Relaxed crystal structures

Cs2MgSnSe4 (I-42m), relaxed in r2SCAN+rVV10:
{"group": "I-42m", "cell": {"a": 8.593, "c": 7.019}, "sites": [["Cs", "4c", 0, 0.5, 0], ["Mg", "2a", 0, 0, 0], ["Sn", "2b", 0, 0, 0.5], ["Se", "8i", 0.1575, 0.1575, 0.2588]]}

K2CaSnSe4 (I-42m), relaxed in r2SCAN+rVV10:
{"group": "I-42m", "cell": {"a": 7.968, "c": 7.231}, "sites": [["K", "4c", 0, 0.5, 0], ["Ca", "2a", 0, 0, 0], ["Sn", "2b", 0, 0, 0.5], ["Se", "8i", 0.1794, 0.1794, 0.2846]]}

K2BeSnSe4 (I-42m), relaxed in r2SCAN+rVV10:
{"group": "I-42m", "cell": {"a": 7.975, "c": 6.445}, "sites": [["K", "4c", 0, 0.5, 0], ["Be", "2a", 0, 0, 0], ["Sn", "2b", 0, 0, 0.5], ["Se", "8i", 0.1604, 0.1604, 0.2241]]}

KNaMgSnSe4 (P-42c), relaxed in r2SCAN+rVV10:
{"group": "P-42c", "cell": {"a": 7.836, "c": 6.758}, "sites": [["Na", "2a", 0, 0, 0.25], ["K", "2c", 0.5, 0.5, 0.25], ["Mg", "2b", 0.5, 0, 0.25], ["Sn", "2d", 0, 0.5, 0.25], ["Se", "8n", 0.3173, 0.1693, 0.5085]]}

Na2MgSnSe4 (I-42m), relaxed in r2SCAN+rVV10:
{"group": "I-42m", "cell": {"a": 7.637, "c": 6.713}, "sites": [["Na", "4c", 0, 0.5, 0], ["Mg", "2a", 0, 0, 0], ["Sn", "2b", 0, 0, 0.5], ["Se", "8i", 0.1811, 0.1811, 0.2588]]}

Na2MgSnSe4 (I-42m), relaxed in PBEsol:
{"group": "I-42m", "cell": {"a": 7.6, "c": 6.694}, "sites": [["Na", "4c", 0, 0.5, 0], ["Mg", "2a", 0, 0, 0], ["Sn", "2b", 0, 0, 0.5], ["Se", "8i", 0.1834, 0.1834, 0.259]]}

Na2MgSnSe4 (P4/nbm), relaxed in r2SCAN+rVV10:
{"group": "P4/nbm", "origin": 1, "cell": {"a": 7.631, "c": 6.7}, "sites": [["Na", "2a", 0, 0, 0], ["Na", "2b", 0, 0, 0.5], ["Mg", "2c", 0, 0.5, 0], ["Sn", "2d", 0, 0.5, 0.5], ["Se", "8m", 0.1806, 0.6806, 0.2528]]}

KNaMgSnSe4 (P422), relaxed in r2SCAN+rVV10:
{"group": "P422", "cell": {"a": 7.832, "c": 6.746}, "sites": [["Na", "1a", 0, 0, 0], ["Na", "1b", 0, 0, 0.5], ["K", "1c", 0.5, 0.5, 0], ["K", "1d", 0.5, 0.5, 0.5], ["Mg", "2e", 0.5, 0, 0], ["Sn", "2f", 0.5, 0, 0.5], ["Se", "8p", 0.3176, 0.1687, 0.2536]]}

KNaMgSnSe4 (P2/c), relaxed in r2SCAN+rVV10:
{"group": "P2/c", "cell": {"a": 15.168, "b": 7.953, "c": 6.861, "beta": 107.75}, "sites": [["Na", "2e", 0, 0.1207, 0.25], ["Na", "2e", 0, 0.6296, 0.25], ["K", "2f", 0.5, 0.1202, 0.25], ["K", "2f", 0.5, 0.6263, 0.25], ["Mg", "4g", 0.2365, 0.8818, 0.2415], ["Sn", "4g", 0.2378, 0.3672, 0.2426], ["Se", "4g", 0.131, 0.1303, 0.01], ["Se", "4g", 0.1341, 0.3803, 0.5028], ["Se", "4g", 0.3416, 0.1285, 0.4759], ["Se", "4g", 0.3398, 0.3765, 0.9785]]}

KNaMgSnSe4 (I-4), relaxed in r2SCAN+rVV10:
{"group": "I-4", "cell": {"a": 7.259, "c": 8.761}, "sites": [["K", "2a", 0, 0, 0], ["Sn", "2b", 0, 0, 0.5], ["Mg", "2c", 0, 0.5, 0.25], ["Na", "2d", 0, 0.5, 0.75], ["Se", "8g", 0.1906, 0.2234, 0.3451]]}

KNaMgSnSe4 (C2/c), relaxed in r2SCAN+rVV10:
{"group": "C2/c", "cell": {"a": 11.481, "b": 10.774, "c": 15.476, "beta": 107.37}, "sites": [["Na", "8f", 0.464, 0.2932, 0.1222], ["K", "8f", 0.3001, 0.0074, 0.3801], ["Mg", "8f", 0.0904, 0.1551, 0.1626], ["Sn", "8f", 0.1592, 0.415, 0.3635], ["Se", "4e", 0, 0.0063, 0.25], ["Se", "4e", 0, 0.5549, 0.25], ["Se", "8f", 0.2161, 0.0948, 0.0532], ["Se", "8f", 0.2626, 0.2813, 0.2767], ["Se", "8f", 0.0479, 0.3014, 0.4566]]}
